Relaxed point defects in IrRh5Co6Ta4 (I-4m2)

Each is one defect in a periodic cell, named by the atoms that it adds and removes. Nearby atoms may have rearranged, and its site needn't be the most stable one. Unless it was free, the lattice is the bulk crystal's, which may come from another functional.

One interstitial H atom (Co18HIr3Rh15Ta12, net moment 17.6 μB), relaxed in r2SCAN with the lattice free:
49
Lattice="-7.5736 0 0 3.7868 3.7868 11.2449 15.1473 15.1473 22.4898" pbc="T T T"
Ta -5.684 1.885 3.747
Ta -1.891 1.885 3.747
Co -0.001 1.932 5.616
Co -0.001 3.782 7.41
Rh -3.788 3.782 7.488
Rh -1.888 3.782 9.366
Rh 1.886 3.782 9.366
Rh -0.001 5.669 9.374
Co 3.786 5.71 9.373
Ta -1.887 5.673 11.251
Ta 1.884 5.673 11.251
Rh -0.001 7.569 11.251
Co -0.001 5.634 13.132
Rh 3.786 5.687 13.131
Rh 1.904 7.569 13.122
Rh 5.668 7.569 13.122
Ir -0.001 7.569 14.992
Ta 1.895 9.465 14.992
Ta 5.676 9.465 14.992
Co 3.786 7.569 15.12
Co 1.934 7.569 16.852
Co 5.638 7.569 16.852
Co 3.786 9.419 16.861
Rh 7.573 9.473 16.863
Ta 1.895 9.454 18.734
Ta 5.677 9.454 18.734
Ir 3.786 11.356 18.732
Co 7.573 11.356 18.784
Co 5.714 11.356 20.611
H 7.573 11.356 20.615
Co 9.431 11.356 20.611
Co 7.573 13.214 20.618
Rh 11.359 13.256 20.619
Co 7.573 11.356 22.445
Ta 9.474 13.251 22.496
Ta 13.245 13.251 22.496
Ir 7.573 15.142 22.497
Co 11.359 15.142 22.575
Rh 7.573 13.237 24.376
Co 11.359 13.29 24.377
Co 9.509 15.142 24.368
Co 13.21 15.142 24.368
Co 11.359 15.142 26.109
Rh 7.573 15.142 26.237
Rh 9.478 15.142 28.098
Rh 13.241 15.142 28.098
Rh 11.359 17.024 28.108
Ta 13.255 17.044 29.978
Ta 17.037 17.044 29.978
